Relaxed point defects in Y3ScO6 (R-3)

Each is one defect in a periodic cell, named by the atoms that it adds and removes. Nearby atoms may have rearranged, and its site needn't be the most stable one. Unless it was free, the lattice is the bulk crystal's, which may come from another functional.

Sc in place of one Y atom (O48Sc9Y23, charge -2), loosely relaxed in r2SCAN:
80
Lattice="0 0 -10.9561 -9.4436 5.4522 -3.652 9.4436 5.4522 -3.652" pbc="T T T"
O 0.616 9.414 -16.952
Y -1.443 9.066 -16.006
O 2.906 8.43 -15.398
O -1.108 9.38 -13.86
O -5.444 4.446 -13.849
O 3.973 4.45 -13.846
O 0.651 3.9 -13.51
O -1.674 5.659 -13.538
O 1.029 6.773 -13.497
O 7.829 5.749 -13.217
Y -3.831 5.988 -13.245
Y 5.58 6.001 -13.165
Y 2.391 8.493 -13.242
Sc -4.665 2.744 -12.788
Sc 4.678 2.769 -12.78
Sc -0.009 10.84 -12.813
Y -7.12 5.115 -12.363
Y 2.135 5.146 -12.276
O -5.728 6.877 -12.283
O 3.671 6.875 -12.25
Y -0.806 7.41 -12.255
O -3.057 7.895 -12.251
Y -1.31 3.764 -12.247
O 2.797 2.958 -11.724
O 5.835 4.214 -11.703
O -3.539 4.253 -11.719
O 0.752 9.127 -11.725
Sc -4.7 8.157 -10.953
Sc -0.023 0.09 -10.924
Sc 4.703 8.162 -10.938
O -7.584 5.204 -10.205
O 1.989 5.207 -10.08
O -0.776 7.348 -10.063
O -1.202 3.689 -10.031
O -4.116 6.649 -9.619
O 5.351 6.638 -9.628
O 3.101 8.426 -9.616
O 0.946 1.309 -9.543
Y 2.377 3.051 -9.525
Y -3.256 4.526 -9.513
Y 6.216 4.535 -9.533
Y 0.861 8.763 -9.502
Sc -0.032 5.419 -9.412
Sc -0.878 2.147 -8.664
Y -6.178 6.312 -8.721
Y 3.296 6.336 -8.672
Y -2.417 7.879 -8.678
O -5.333 4.221 -8.629
O 4.148 4.222 -8.594
O -1.041 9.694 -8.551
O -3.07 2.452 -8.512
O 0.674 3.652 -8.127
O -1.894 5.698 -8.119
O 7.618 5.676 -8.071
O 1.164 6.986 -8.097
O -0.74 1.658 -6.619
O -5.851 6.697 -6.563
O 3.647 6.697 -6.514
O -2.907 7.99 -6.522
O 3.104 2.933 -5.996
Y 0.862 3.237 -5.998
O -3.734 4.027 -5.98
O 5.725 4.049 -5.995
Y -2.346 5.801 -5.959
Y 1.469 7.317 -5.959
Y 7.119 5.85 -5.898
Y -2.381 2.391 -5.086
O -1.005 4.152 -5.124
Y -5.602 4.928 -5.051
O 1.622 5.218 -5.118
O -0.616 6.981 -5.103
Y 3.839 4.91 -5.043
O -7.821 5.271 -4.934
O 1.107 1.44 -4.471
O -4.037 6.492 -4.443
O 5.464 6.481 -4.387
Sc 0 5.442 -3.777
O -2.883 2.515 -2.932
Y 1.442 1.86 -2.318
O -0.591 1.581 -1.332

Sc in place of one Y atom (O48Sc9Y23, charge -4), relaxed in r2SCAN:
80
Lattice="0 0 -10.9561 -9.4436 5.4522 -3.652 9.4436 5.4522 -3.652" pbc="T T T"
O 0.64 9.401 -16.93
Y -1.411 9.066 -15.974
O 2.92 8.426 -15.342
O -5.459 4.403 -13.815
O -1.068 9.407 -13.831
O 3.878 4.627 -13.698
O 0.628 3.903 -13.455
O -1.668 5.649 -13.53
O 1.024 6.799 -13.446
Y -3.837 5.972 -13.286
O 7.83 5.77 -13.171
Y 2.387 8.553 -13.178
Y 5.568 6.028 -13.109
Sc 0.035 10.871 -12.789
O -5.733 6.879 -12.406
O -3.063 7.901 -12.369
Y -7.115 5.124 -12.339
Y 2.154 5.162 -12.26
Y -1.337 3.754 -12.243
O 3.657 6.952 -12.184
Y -0.835 7.441 -12.232
O 2.713 2.966 -11.732
O -3.55 4.21 -11.734
O 5.883 4.258 -11.726
O 0.741 9.153 -11.667
Sc -4.702 8.166 -11.062
Sc -0.057 0.081 -10.889
O -7.587 5.226 -10.199
O 1.928 5.237 -10.066
O -1.226 3.695 -10.036
O -0.839 7.363 -10.039
O -4.096 6.611 -9.835
Y 2.348 3.062 -9.555
Y 6.23 4.554 -9.571
O 5.355 6.66 -9.61
O 3.071 8.415 -9.59
O 0.924 1.308 -9.513
Y -3.282 4.542 -9.538
Sc -0.09 5.449 -9.382
Y 0.799 8.738 -9.438
Sc -0.891 2.169 -8.655
O 4.146 4.226 -8.728
Y 3.288 6.323 -8.668
O -5.317 4.292 -8.577
Y -6.057 6.485 -8.629
Y -2.595 7.903 -8.61
O -3.078 2.478 -8.484
O -1.11 9.694 -8.497
O 0.618 3.672 -8.136
O -1.988 5.703 -8.096
O 7.654 5.71 -8.072
O 1.151 6.977 -8.046
Sc -4.743 2.756 -7.25
O -0.739 1.669 -6.616
O 3.655 6.69 -6.524
O -5.972 6.558 -6.437
O -2.747 7.964 -6.413
O 3.046 2.934 -6.235
O 5.741 4.089 -6.196
Y 0.866 3.246 -6.018
O -3.732 4.016 -5.924
Y -2.327 5.798 -5.903
Y 7.104 5.833 -5.91
Y 1.516 7.284 -5.902
Sc 4.762 8.144 -5.463
Y -2.371 2.393 -5.07
O -0.991 4.149 -5.092
O 1.661 5.17 -5.061
Y -5.629 4.901 -5.008
O -0.554 6.963 -5.044
Y 3.897 4.726 -4.943
O -7.877 5.229 -4.871
O 1.144 1.51 -4.463
O -4.028 6.435 -4.468
O 5.479 6.417 -4.37
Sc 0.03 5.437 -3.741
O -2.893 2.501 -2.927
Y 1.41 1.843 -2.265
Sc 4.674 2.759 -2.098
O -0.616 1.571 -1.303

Sc in place of one Y atom (O48Sc9Y23, charge -3, atomic moments summing to 0.6 μB), relaxed in r2SCAN:
80
Lattice="0 0 -10.9561 -9.4436 5.4522 -3.652 9.4436 5.4522 -3.652" pbc="T T T"
O 0.629 9.408 -16.933
Y -1.427 9.067 -15.986
O 2.911 8.43 -15.359
O -5.457 4.42 -13.827
O 3.897 4.581 -13.752
O -1.086 9.402 -13.843
O 0.632 3.904 -13.467
O -1.674 5.657 -13.527
O 1.021 6.789 -13.456
Y -3.839 5.983 -13.273
O 7.827 5.765 -13.184
Y 2.385 8.527 -13.198
Y 5.57 6.025 -13.123
Sc -4.678 2.717 -12.768
Sc 0.011 10.861 -12.792
O -5.734 6.879 -12.351
Y -7.119 5.121 -12.342
Y 2.155 5.157 -12.269
O -3.066 7.9 -12.318
Y -1.336 3.754 -12.243
O 3.659 6.927 -12.203
Y -0.83 7.439 -12.238
O 2.753 2.96 -11.737
O -3.553 4.232 -11.724
O 5.856 4.237 -11.723
O 0.744 9.147 -11.685
Sc -4.705 8.164 -11.017
Sc -0.046 0.084 -10.897
O -7.573 5.229 -10.184
O 1.948 5.225 -10.072
O -1.217 3.695 -10.033
O -0.82 7.358 -10.041
O -4.112 6.63 -9.736
Y 2.359 3.056 -9.55
Y 6.219 4.546 -9.559
O 5.348 6.651 -9.612
O 3.081 8.42 -9.59
O 0.933 1.308 -9.522
Y -3.272 4.535 -9.524
Y 0.823 8.749 -9.46
Sc -0.067 5.436 -9.377
Sc -0.886 2.163 -8.658
O 4.143 4.223 -8.672
Y 3.285 6.325 -8.664
Y -6.125 6.4 -8.675
O -5.328 4.265 -8.594
Y -2.512 7.891 -8.643
O -3.077 2.472 -8.488
O -1.084 9.694 -8.517
O 0.646 3.662 -8.13
O -1.954 5.701 -8.1
O 7.633 5.696 -8.071
O 1.157 6.983 -8.059
Sc -4.745 2.739 -7.256
O -0.741 1.666 -6.616
O -5.935 6.604 -6.493
O 3.649 6.674 -6.503
O -2.799 7.975 -6.459
O 3.069 2.938 -6.126
O 5.733 4.071 -6.108
Y 0.859 3.245 -6.007
O -3.736 4.024 -5.941
Y -2.333 5.799 -5.918
Y 7.109 5.843 -5.903
Y 1.492 7.299 -5.917
Y -2.378 2.393 -5.075
O -0.998 4.151 -5.099
O 1.643 5.191 -5.077
O -0.58 6.971 -5.06
Y 3.868 4.818 -4.986
Y -5.622 4.917 -5.023
O -7.858 5.245 -4.892
O 1.122 1.485 -4.461
O -4.038 6.467 -4.462
O 5.473 6.446 -4.372
Sc 0.015 5.44 -3.749
O -2.896 2.508 -2.928
Y 1.415 1.848 -2.279
Sc 4.674 2.766 -1.994
O -0.61 1.574 -1.31

Sc in place of one Y atom (O48Sc9Y23, charge -1, atomic moments summing to 0.6 μB), loosely relaxed in r2SCAN:
80
Lattice="0 0 -10.9561 -9.4436 5.4522 -3.652 9.4436 5.4522 -3.652" pbc="T T T"
O 0.615 9.406 -16.944
Y -1.441 9.067 -15.992
O 2.889 8.417 -15.38
O -5.447 4.445 -13.836
O 3.976 4.457 -13.823
O -1.111 9.373 -13.828
O 0.637 3.916 -13.402
O -1.652 5.67 -13.427
O 1.027 6.757 -13.393
O 7.842 5.753 -13.207
Y -3.84 5.993 -13.221
Y 5.606 6.014 -13.17
Y 2.4 8.503 -13.216
Sc -4.689 2.741 -12.773
Sc 4.702 2.751 -12.77
Sc -0.003 10.873 -12.803
Y -1.375 3.688 -12.276
Y -7.124 5.118 -12.349
Y 2.242 5.129 -12.314
O -5.735 6.882 -12.276
O 3.705 6.882 -12.252
Y -0.836 7.522 -12.297
O -3.077 7.922 -12.255
O 2.832 2.948 -11.716
O -3.564 4.239 -11.704
O 5.844 4.223 -11.703
O 0.745 9.162 -11.713
Sc -0.02 0.075 -10.918
Sc -4.713 8.167 -10.948
Sc 4.719 8.17 -10.927
O -7.584 5.21 -10.189
O -1.179 3.737 -10.066
O 1.942 5.214 -10.129
O -0.772 7.298 -10.109
O -4.111 6.651 -9.622
O 5.343 6.65 -9.61
O 3.097 8.42 -9.612
O 0.942 1.316 -9.543
Y 2.369 3.054 -9.531
Y -3.254 4.533 -9.51
Y 6.193 4.553 -9.533
Y 0.859 8.753 -9.508
Sc -0.026 5.423 -9.298
Sc -0.875 2.162 -8.664
Y -6.172 6.32 -8.71
Y 3.278 6.331 -8.678
Y -2.412 7.869 -8.681
O -5.327 4.228 -8.615
O 4.124 4.23 -8.602
O -1.034 9.671 -8.561
O -3.045 2.47 -8.514
O 0.667 3.68 -8.112
O -1.873 5.695 -8.099
O 7.611 5.684 -8.071
O 1.133 6.951 -8.088
O -0.735 1.676 -6.62
O -5.844 6.698 -6.55
O 3.632 6.697 -6.518
O -2.888 7.984 -6.518
O 3.1 2.944 -5.985
Y 0.863 3.251 -5.975
O -3.724 4.028 -5.966
O 5.723 4.042 -5.986
Y -2.334 5.801 -5.934
Y 7.119 5.826 -5.9
Y 1.461 7.309 -5.939
Y -2.379 2.395 -5.066
O -0.999 4.157 -5.061
O 1.622 5.223 -5.054
Y -5.599 4.924 -5.041
Y 3.842 4.913 -5.035
O -0.613 6.98 -5.036
O -7.82 5.262 -4.932
O 1.107 1.467 -4.453
O -4.015 6.484 -4.425
O 5.465 6.478 -4.391
Sc 0.003 5.444 -3.719
O -2.857 2.528 -2.892
Y 1.448 1.855 -2.293
O -0.6 1.556 -1.332

Sc in place of one Y atom (O108Sc19Y53), relaxed in r2SCAN:
180
Lattice="4.7218 -8.1784 10.9561 -9.4436 0 10.9561 -4.7218 -8.1784 -10.9561" pbc="T T T"
O -5.457 -6.482 -6.642
O -5.837 -9.683 -6.54
O -2.869 -8.406 -6.542
Sc -4.723 -8.183 -5.51
O -3.99 -9.887 -4.423
O -6.562 -7.945 -4.442
O -3.629 -6.683 -4.441
O -1.621 -10.684 -2.318
Y -3.845 -10.365 -2.256
O -8.434 -9.607 -2.338
Y -7.046 -7.839 -2.273
Y -3.276 -6.329 -2.269
O -4.11 -4.245 -2.33
Y -1.451 -12.764 -1.373
Y -7.115 -11.237 -1.4
Y -10.314 -8.714 -1.394
Y -0.876 -8.718 -1.402
Y -6.181 -4.575 -1.403
Y -2.4 -3.058 -1.392
O -0.611 -14.842 -1.346
O -5.73 -9.468 -1.331
O -12.539 -8.384 -1.284
O -3.101 -8.401 -1.332
O -5.341 -6.658 -1.329
O -1.022 -1.278 -1.284
O -3.595 -12.145 -0.755
O -8.702 -7.163 -0.771
O -1.857 -5.228 -0.769
Sc -0.018 -16.307 0.03
Sc -4.722 -8.179 -0.005
O -1.113 -12.488 0.807
O -7.586 -11.127 0.766
O -10.175 -9.187 0.766
O -0.739 -9.213 0.756
O -5.839 -4.212 0.76
O -2.867 -2.941 0.77
O -4.101 -9.705 1.311
O -6.342 -7.953 1.322
O -3.716 -6.884 1.318
O -1.59 -16.05 1.392
Y -3.24 -11.808 1.415
Y -8.571 -7.636 1.394
Y -2.327 -5.113 1.396
Sc -9.442 -10.9 1.824
Sc -0.017 -10.935 1.831
Sc -4.718 -2.72 1.823
Y -2.399 -8.516 2.249
Sc -0.868 -14.18 2.278
O -5.315 -12.121 2.326
Y -6.165 -10.029 2.253
Y -11.853 -8.508 2.253
O -10.466 -6.744 2.315
O -1.007 -6.747 2.322
Y -5.594 -5.992 2.252
O -7.824 -5.679 2.326
O -0.615 -3.925 2.332
Y -1.444 -1.831 2.254
O -3.006 -13.858 2.396
O 0.657 -12.661 2.869
O -8.711 -12.615 2.881
O -11.295 -10.674 2.882
O -1.854 -10.673 2.886
O -8.321 -9.415 2.884
O 1.113 -9.436 2.885
O -3.99 -4.436 2.884
O -6.567 -2.5 2.884
O -3.593 -1.228 2.88
Sc -9.455 -5.451 3.64
Sc 0.001 -5.453 3.647
Sc -4.703 -13.63 3.656
O -5.838 -9.671 4.417
O -2.875 -8.401 4.416
O -5.456 -6.464 4.416
O -4.108 -15.154 4.974
O -6.339 -13.404 4.964
Y -8.569 -13.088 5.042
Y 0.854 -13.098 5.013
O -3.716 -12.336 4.984
Y -11.768 -10.57 5.047
Y -2.329 -10.568 5.049
Y -7.991 -9.06 5.047
Y 1.453 -9.062 5.044
O -8.837 -6.972 4.964
O 0.615 -6.975 4.968
O -11.08 -5.225 4.956
O -1.623 -5.228 4.972
Y -3.851 -4.909 5.048
O -8.444 -4.158 4.965
O 1.01 -4.161 4.97
Y -7.055 -2.388 5.047
Y -3.264 -0.882 5.043
Sc -4.723 -8.177 5.478
Y -6.174 -15.478 5.903
Y -2.387 -13.972 5.879
Y -5.595 -11.448 5.911
Y -10.907 -7.297 5.899
Y -1.454 -7.301 5.909
Y -7.124 -5.788 5.902
Y 2.327 -5.787 5.905
Y -10.321 -3.27 5.908
Y -0.87 -3.272 5.909
O -10.449 -12.197 5.979
O -1.007 -12.208 5.97
O -7.822 -11.133 5.983
O 1.617 -11.139 5.965
O -10.062 -9.384 5.99
O -0.617 -9.389 5.98
O -5.735 -4.018 5.982
O -3.098 -2.953 5.984
O -5.337 -1.208 5.974
O -3.992 -9.888 6.54
O -6.575 -7.954 6.536
O -3.603 -6.687 6.54
Sc -9.445 -10.909 7.31
Sc 0.002 -10.913 7.296
Sc -4.725 -2.723 7.302
O -5.838 -15.122 8.066
O -2.875 -13.854 8.05
O -5.457 -11.918 8.075
O -10.571 -6.932 8.06
O -1.111 -6.944 8.074
O -7.6 -5.676 8.068
O 1.852 -5.672 8.069
O -10.182 -3.723 8.077
O -0.726 -3.74 8.073
O -8.827 -12.424 8.634
O -1.622 -10.679 8.621
O -8.434 -9.613 8.628
O 1.01 -9.615 8.615
O -4.109 -4.242 8.626
O -6.351 -2.488 8.627
Y -7.986 -14.509 8.693
Y -3.848 -10.361 8.701
Y -7.049 -7.842 8.701
Y 2.395 -7.843 8.692
Y -3.264 -6.33 8.703
Y -8.581 -2.163 8.722
Sc -4.721 -13.632 9.127
Sc 0.007 -5.451 9.136
Sc -9.449 -5.446 9.129
Y -7.117 -11.245 9.566
O -5.729 -9.472 9.641
Y -0.862 -8.722 9.564
O -3.093 -8.406 9.638
O -5.337 -6.658 9.637
Y -6.181 -4.569 9.555
O -6.576 -13.418 10.197
O -3.604 -12.142 10.187
O -8.719 -7.164 10.189
O 0.749 -7.163 10.197
O -1.847 -5.227 10.191
O -8.33 -3.956 10.19
Sc -4.717 -8.178 10.958
O -7.609 -11.138 11.729
O -0.714 -9.183 11.725
O -5.84 -4.212 11.719
O -4.101 -9.697 12.279
O -6.346 -7.954 12.277
O -3.705 -6.885 12.279
O -8.831 -1.508 12.272
O -8.511 -15.029 12.352
Y -7.089 -13.3 12.356
Y -3.269 -11.784 12.351
Y -8.575 -7.649 12.35
Y 0.91 -7.612 12.367
Y -2.317 -5.114 12.355
Y -7.99 -3.6 12.353
Y -6.177 -10.029 13.208
Y -2.38 -8.512 13.205
Y -5.594 -5.994 13.206
O -5.351 -12.114 13.277
O -0.979 -6.736 13.279
O -7.822 -5.681 13.277
O -5.837 -9.671 15.37
O -2.869 -8.399 15.367
O -5.455 -6.463 15.368
Sc -4.721 -8.177 16.426
O -3.995 -9.883 17.503
O -6.57 -7.956 17.486
O -3.602 -6.687 17.486

One interstitial Y atom (O48Sc8Y25, charge +1), relaxed in r2SCAN:
81
Lattice="0 0 -10.9561 -9.4436 5.4522 -3.652 9.4436 5.4522 -3.652" pbc="T T T"
Sc -0.008 10.893 -18.046
O 0.587 9.419 -16.556
Y -1.681 8.802 -16.197
O 2.992 8.373 -15.436
Y -0.007 10.896 -14.791
O -1.199 9.27 -13.985
O 3.949 4.409 -13.867
O 1.025 6.728 -13.392
O 0.589 3.88 -13.324
O -1.577 5.695 -13.324
Y -3.757 6.021 -13.314
Y 2.441 8.488 -13.282
Y 5.574 5.963 -13.183
O 7.861 5.662 -12.905
Y -6.803 5.039 -12.554
Y -1.456 3.627 -12.391
Y 2.294 5.086 -12.389
O -5.642 6.895 -12.417
Y -0.831 7.613 -12.382
O 3.705 6.862 -12.321
O -3.06 7.944 -12.292
O -0.651 1.582 -11.853
Sc -0.006 10.894 -11.912
O 5.751 4.106 -11.781
O -3.61 4.237 -11.802
O 0.832 9.075 -11.751
O 2.796 2.913 -11.692
Sc -4.703 8.184 -11.012
Sc 4.688 8.183 -11.013
O -1.147 4.173 -10.294
O -7.446 5.223 -10.336
O 1.843 5.261 -10.217
O -0.724 7.299 -10.175
Y -3.354 4.633 -9.661
O 5.312 6.631 -9.741
O -4.162 6.683 -9.671
O 3.066 8.435 -9.671
Y 6.128 4.526 -9.627
Y 2.377 3.076 -9.532
Y 0.845 8.833 -9.487
O 0.972 1.244 -9.251
Sc 0.017 5.577 -9.168
Y -0.982 2.486 -8.901
O -3.169 2.562 -8.765
O 4.087 4.245 -8.666
Y -6.197 6.368 -8.73
Y 3.257 6.355 -8.736
Y -2.431 7.822 -8.74
O -5.37 4.273 -8.643
O -1.882 5.652 -8.151
O -1.06 9.542 -8.21
O 0.679 3.85 -8.133
O 7.444 5.628 -8.098
O 1.123 7.007 -8.04
O -0.821 1.839 -6.687
O 3.632 6.659 -6.564
O -3.056 7.819 -6.641
O -5.978 6.619 -6.522
O 3.085 2.968 -6.087
Y 0.853 3.315 -5.978
O -3.724 3.951 -6.021
O 5.769 4.014 -6.021
Y -2.353 5.675 -6.01
Y 1.473 7.288 -5.879
Y 7.225 5.737 -5.834
Sc 4.82 8.082 -5.516
Y -2.435 2.345 -5.08
Y -5.575 4.879 -5.087
Y 3.874 4.887 -5.084
O -0.653 6.869 -5.111
O -1.035 4.109 -4.99
O 1.631 5.221 -5.015
O -7.748 5.205 -4.546
O -3.969 6.441 -4.499
O 1.148 1.624 -4.448
O 5.505 6.408 -4.387
Sc -0.006 5.411 -3.708
O -5.258 4.34 -2.988
O -2.763 2.411 -2.871
Y 1.353 1.758 -2.181
Sc 4.587 2.669 -1.864

One interstitial Y atom (O48Sc8Y25, charge -1, atomic moments summing to 1.2 μB), relaxed in r2SCAN:
81
Lattice="0 0 -10.9561 -9.4436 5.4522 -3.652 9.4436 5.4522 -3.652" pbc="T T T"
O 0.586 9.429 -16.494
Y -1.669 8.825 -16.234
O 2.995 8.376 -15.472
Sc 9.439 5.452 -14.34
O -1.226 9.245 -14.028
O 3.953 4.425 -13.885
O 1.042 6.727 -13.424
O 0.597 3.898 -13.339
O -1.57 5.702 -13.335
Y -3.746 6.019 -13.326
Y 2.455 8.496 -13.304
Y 5.586 5.976 -13.193
O 7.869 5.676 -12.843
Y -6.813 5.047 -12.606
Y -1.44 3.611 -12.418
Y 2.297 5.083 -12.408
O -5.633 6.901 -12.449
Y -0.82 7.651 -12.374
O 3.718 6.864 -12.336
O -3.066 7.944 -12.306
O 5.753 4.123 -11.81
O -3.599 4.242 -11.808
O 0.864 9.027 -11.846
O -0.666 1.618 -11.72
O 2.809 2.933 -11.69
Sc -4.7 8.187 -11.02
O -7.389 5.22 -10.386
O -1.139 4.198 -10.314
O 1.856 5.272 -10.234
O -0.706 7.266 -10.183
O 5.303 6.64 -9.77
Y -3.338 4.651 -9.674
O -4.152 6.693 -9.683
O 3.08 8.44 -9.686
Y 6.128 4.533 -9.644
Y 2.382 3.08 -9.542
Y 0.82 8.906 -9.516
O 0.978 1.252 -9.189
Sc 0.03 5.593 -9.18
Y -0.965 2.486 -8.936
O -3.159 2.577 -8.792
Y 3.253 6.376 -8.754
Y -2.406 7.852 -8.766
O -5.346 4.275 -8.66
O 4.083 4.253 -8.68
Y -6.215 6.366 -8.725
O 0.695 3.862 -8.16
O 7.39 5.646 -8.194
O -1.874 5.663 -8.158
Sc -9.441 5.45 -8.083
O -1.063 9.519 -8.074
O 1.135 7.007 -8.036
Y 0.003 0.002 -7.392
Sc -4.744 2.741 -7.369
O -0.824 1.895 -6.727
O -3.062 7.818 -6.663
O 3.638 6.662 -6.581
O -5.935 6.661 -6.533
O 3.098 2.992 -6.117
Y 0.861 3.332 -5.993
O -3.72 3.962 -6.033
O 5.769 4.019 -6.037
Y -2.357 5.688 -6.022
Y 7.306 5.744 -5.867
Y 1.474 7.3 -5.888
Sc 4.83 8.085 -5.528
Y -2.406 2.339 -5.072
Y -5.594 4.895 -5.116
Y 3.897 4.9 -5.104
O -0.651 6.878 -5.139
O -1.029 4.136 -5.004
O 1.643 5.24 -5.028
O 1.197 1.681 -4.542
O -3.965 6.451 -4.506
O -7.702 5.221 -4.395
O 5.502 6.419 -4.385
Sc -0.002 5.426 -3.716
O -5.229 4.343 -3.012
O -2.8 2.432 -2.881
Y 1.323 1.71 -2.212
Sc 4.587 2.681 -1.876

One interstitial Y atom (O48Sc8Y25, charge -3, atomic moments summing to 1.2 μB), loosely relaxed in r2SCAN:
81
Lattice="0 0 -10.9561 -9.4436 5.4522 -3.652 9.4436 5.4522 -3.652" pbc="T T T"
O 0.616 9.385 -16.734
Sc 4.748 8.157 -16.4
Y -1.692 9.109 -16.192
O 2.842 8.354 -15.345
Sc -9.411 5.466 -14.502
Y 0.575 8.651 -14.486
O -1.246 9.764 -14.09
O -5.433 4.386 -13.881
O -1.699 5.581 -13.559
O 0.606 3.819 -13.501
O 1.071 6.721 -13.434
O 7.736 5.703 -13.316
Y -3.85 5.957 -13.292
Y 5.486 5.965 -13.214
Y 2.594 8.478 -12.591
Y -6.985 5.104 -12.347
Y 2.139 5.066 -12.299
O -5.676 6.865 -12.278
O -3.061 7.884 -12.325
Y -1.346 3.682 -12.245
Y -0.917 7.158 -12.117
O 3.778 6.674 -12.04
O 0.428 8.91 -12.015
O 2.741 2.88 -11.721
O -3.597 4.247 -11.721
O 5.685 4.19 -11.74
Sc -4.663 8.179 -10.977
O -7.6 5.058 -10.16
O 1.956 5.123 -10.111
O -1.184 3.772 -10.047
O -0.826 7.335 -9.991
O 3.012 8.437 -9.906
O -4.093 6.669 -9.669
Y 0.766 8.903 -9.692
Y 6.207 4.576 -9.565
O 1.033 1.22 -9.474
Y 2.395 3.022 -9.517
Y -3.226 4.58 -9.54
O 5.384 6.677 -9.544
Sc -0.011 5.44 -9.38
Y 3.271 6.341 -8.828
Y -6.185 6.313 -8.726
Y -0.896 2.107 -8.61
O -3.121 2.434 -8.64
O 4.139 4.231 -8.627
Y -2.452 7.845 -8.645
O -5.122 4.343 -8.488
O -1.051 9.599 -8.374
O 1.183 7.035 -8.211
O 0.741 3.679 -8.121
O -1.886 5.68 -8.037
O 7.485 5.675 -8.026
Sc -4.589 2.697 -7.259
O -5.905 6.67 -6.557
O 3.637 6.718 -6.623
O -3.049 7.903 -6.546
O -0.759 1.752 -6.438
O 3.131 2.968 -6.062
Y 1.504 7.279 -6.125
Y 0.88 3.293 -5.992
O 5.756 4.036 -5.991
O -3.704 4.001 -5.866
Y -2.355 5.79 -5.885
Y 7.201 5.799 -5.848
Sc -0.011 0.042 -5.195
O 1.615 5.277 -5.157
O -0.993 4.195 -5.099
Y -5.638 4.894 -5.126
Y 3.838 4.913 -5.113
Y -2.366 2.409 -4.961
O -0.62 7.069 -4.971
O -7.796 5.181 -4.775
O 1.186 1.646 -4.539
O -4.096 6.467 -4.452
O 5.412 6.444 -4.422
Sc 0.027 5.406 -3.757
O 3.897 4.408 -2.962
O -2.818 2.498 -2.809
Y 1.355 1.715 -2.353
Sc 4.554 2.728 -1.832
O -0.578 1.548 -1.153

One interstitial Y atom (O48Sc8Y25, charge -2, atomic moments summing to 0.6 μB), relaxed in r2SCAN:
81
Lattice="0 0 -10.9561 -9.4436 5.4522 -3.652 9.4436 5.4522 -3.652" pbc="T T T"
O 0.577 9.424 -16.472
Y -1.664 8.829 -16.234
O 2.993 8.378 -15.483
Sc 9.426 5.452 -14.327
O -1.234 9.237 -14.031
O 3.957 4.439 -13.883
O 1.047 6.72 -13.44
O 0.597 3.906 -13.343
O -1.576 5.695 -13.347
Y -3.755 6.007 -13.337
Y 2.454 8.501 -13.305
Y 5.589 5.979 -13.193
O 7.866 5.678 -12.829
Y -6.831 5.044 -12.648
O -5.639 6.892 -12.458
Y -1.433 3.602 -12.426
Y 2.295 5.078 -12.414
Y -0.827 7.644 -12.37
O 3.719 6.861 -12.337
O -3.076 7.932 -12.306
O 0.845 8.986 -11.88
O 5.76 4.141 -11.798
O -3.601 4.239 -11.811
O -0.673 1.636 -11.677
O 2.816 2.944 -11.678
Sc -4.709 8.171 -11.017
Sc 4.704 8.183 -11.019
O -7.388 5.212 -10.393
O -1.144 4.211 -10.322
O 1.856 5.272 -10.238
O -0.712 7.249 -10.189
O 5.318 6.633 -9.764
Y -3.344 4.655 -9.676
O -4.159 6.691 -9.676
O 3.096 8.407 -9.682
Y 6.14 4.53 -9.629
Y 2.381 3.079 -9.541
Y 0.826 8.938 -9.516
O 0.971 1.257 -9.166
Sc 0.029 5.6 -9.184
Y -0.965 2.487 -8.953
O -3.159 2.576 -8.804
Y 3.25 6.371 -8.753
Y -2.4 7.857 -8.773
O 4.084 4.246 -8.682
O -5.339 4.265 -8.654
Y -6.243 6.357 -8.69
O 0.694 3.865 -8.175
O -1.877 5.664 -8.157
O 7.42 5.652 -8.198
Sc -9.393 5.439 -8.04
O 1.138 6.993 -8.026
O -1.07 9.503 -8.042
Y 0 0.008 -7.368
O -0.836 1.915 -6.748
O -3.054 7.825 -6.66
O 3.64 6.655 -6.581
O -5.884 6.732 -6.546
O 3.093 2.997 -6.123
Y 0.859 3.342 -6.006
O -3.718 3.962 -6.041
O 5.762 4.016 -6.044
Y -2.366 5.694 -6.022
Y 7.314 5.741 -5.867
Y 1.472 7.298 -5.885
Sc 4.828 8.089 -5.537
Y -5.627 4.906 -5.17
Y -2.393 2.336 -5.073
Y 3.9 4.898 -5.106
O -0.652 6.876 -5.144
O -1.033 4.143 -5.013
O 1.644 5.243 -5.03
O 1.171 1.722 -4.562
O -3.965 6.455 -4.508
O 5.502 6.419 -4.385
O -7.68 5.228 -4.304
Sc -0.003 5.421 -3.716
O -5.225 4.334 -3.035
O -2.802 2.432 -2.886
Y 1.323 1.67 -2.203
Sc 4.595 2.695 -1.862
